Relaxed surfaces of Cs2GeTe3O12 (R-3m)

Miller indices refer to the conventional cell with roughly a = 7.2 Å, c = 17.0 Å. A slab's termination, or an adsorbate's site, needn't be the most stable one. Unless it was free, the lattice is the bulk crystal's, which may come from another functional.

A (01-12) slab with OH added as an adsorbate (4 Cs, 2 Ge, 1 H, 25 O and 6 Te atoms, net moment 1 μB), relaxed in r2SCAN with the first 19 atoms held:
38
Lattice="7.0359 0 0 0 7.2002 0 0 0 26.4416" pbc="T T F"
O 5.154 6.604 6.456
Te 5.21 4.851 6.849
Cs 2.089 0.224 7.964
O 6.738 4.939 8.094
O 4.797 2.58 8.211
O 3.833 4.939 8.165
O 6.136 2.159 8.563
O 1.816 3.344 8.795
Te 0.095 3.651 9.524
Ge 3.736 3.692 9.542
O 5.422 3.978 10.321
O 3.205 5.104 10.594
Cs 5.419 7.168 10.563
O 3.366 2.269 10.689
O 0.577 5.125 10.7
O 0.462 2.306 10.905
O 1.973 0.113 11.229
Te 2.021 1.904 11.986
Te 1.995 5.504 11.955
O 2.061 3.701 12.714
O 3.502 5.906 13.098
O 3.517 1.46 13.16
O 0.717 1.509 13.29
Cs 5.607 3.612 13.299
O 0.706 5.902 13.256
O 5.642 7.139 13.899
Te 3.841 0.044 14.472
Ge 0.4 0.132 14.457
O 2.112 0.15 15.14
H 5.029 5.484 15.7
O 7.022 1.387 15.806
O 4.276 1.452 15.757
O 6.51 4.901 15.849
O 4.116 5.867 15.792
O 0.317 5.904 15.903
Cs 2.134 3.521 16.4
Te 5.661 1.156 17.107
O 5.599 2.794 17.825

A (01-12) slab (4 Cs, 2 Ge, 24 O and 6 Te atoms), relaxed in r2SCAN with the first 19 atoms held:
36
Lattice="7.0359 0 0 0 7.2002 0 0 0 26.4416" pbc="T T F"
O 5.154 6.604 6.456
Te 5.21 4.851 6.849
Cs 2.089 0.224 7.964
O 6.738 4.939 8.094
O 4.797 2.58 8.211
O 3.833 4.939 8.165
O 6.136 2.159 8.563
O 1.816 3.344 8.795
Te 0.095 3.651 9.524
Ge 3.736 3.692 9.542
O 5.422 3.978 10.321
O 3.205 5.104 10.594
Cs 5.419 7.168 10.563
O 3.366 2.269 10.689
O 0.577 5.125 10.7
O 0.462 2.306 10.905
O 1.973 0.113 11.229
Te 2.021 1.904 11.986
Te 1.995 5.504 11.955
O 2.044 3.713 12.713
O 3.555 5.905 13.038
O 3.44 1.525 13.241
O 0.812 1.504 13.347
O 0.65 5.87 13.252
Cs 5.636 3.568 13.381
O 5.63 0.378 13.62
Ge 0.279 0.092 14.401
Te 3.921 0.051 14.418
O 2.2 6.946 15.147
O 4.918 5.761 15.377
O 6.26 6.178 15.729
O 0.179 1.344 15.774
O 4.314 1.34 15.847
Cs 1.935 3.825 15.974
Te 5.84 1.253 17.092
O 5.891 3.007 17.485

A (01-12) slab (4 Cs, 2 Ge, 24 O and 6 Te atoms), relaxed in HSE06+D4 with the first 19 atoms held:
36
Lattice="7.0359 0 0 0 7.2002 0 0 0 26.4416" pbc="T T F"
O 5.154 6.604 6.456
Te 5.21 4.851 6.849
Cs 2.089 0.224 7.964
O 6.738 4.939 8.094
O 4.797 2.58 8.211
O 3.833 4.939 8.165
O 6.136 2.159 8.563
O 1.816 3.344 8.795
Te 0.095 3.651 9.524
Ge 3.736 3.692 9.542
O 5.422 3.978 10.321
O 3.205 5.104 10.594
Cs 5.419 7.168 10.563
O 3.366 2.269 10.689
O 0.577 5.125 10.7
O 0.462 2.306 10.905
O 1.973 0.113 11.229
Te 2.021 1.904 11.986
Te 1.995 5.504 11.955
O 2.042 3.714 12.693
O 3.545 5.913 13.017
O 3.427 1.522 13.23
O 0.66 5.867 13.245
O 0.808 1.501 13.327
Cs 5.616 3.564 13.345
O 5.616 0.377 13.58
Te 3.923 0.049 14.383
Ge 0.257 0.091 14.355
O 2.23 6.942 15.109
O 4.915 5.773 15.317
O 0.192 1.299 15.747
O 6.24 6.175 15.664
O 4.34 1.31 15.808
Cs 1.846 3.861 16.009
Te 5.849 1.192 17.046
O 5.926 2.923 17.492

A (01-12) slab with OH added as an adsorbate (4 Cs, 2 Ge, 1 H, 25 O and 6 Te atoms, net moment 1 μB), relaxed in HSE06+D4 with the first 19 atoms held:
38
Lattice="7.0359 0 0 0 7.2002 0 0 0 26.4416" pbc="T T F"
O 5.154 6.604 6.456
Te 5.21 4.851 6.849
Cs 2.089 0.224 7.964
O 6.738 4.939 8.094
O 4.797 2.58 8.211
O 3.833 4.939 8.165
O 6.136 2.159 8.563
O 1.816 3.344 8.795
Te 0.095 3.651 9.524
Ge 3.736 3.692 9.542
O 5.422 3.978 10.321
O 3.205 5.104 10.594
Cs 5.419 7.168 10.563
O 3.366 2.269 10.689
O 0.577 5.125 10.7
O 0.462 2.306 10.905
O 1.973 0.113 11.229
Te 2.021 1.904 11.986
Te 1.995 5.504 11.955
O 2.06 3.701 12.691
O 3.508 1.454 13.145
O 3.492 5.91 13.085
O 0.706 5.905 13.235
O 0.722 1.508 13.275
Cs 5.608 3.604 13.27
O 5.633 7.148 13.887
Te 3.836 0.044 14.442
Ge 0.399 0.127 14.432
O 2.112 0.142 15.094
O 4.269 1.442 15.72
H 5.024 5.497 15.671
O 7.019 1.371 15.777
O 6.511 4.923 15.826
O 4.113 5.876 15.752
O 0.324 5.897 15.861
Cs 2.133 3.535 16.415
Te 5.651 1.143 17.053
O 5.592 2.761 17.793
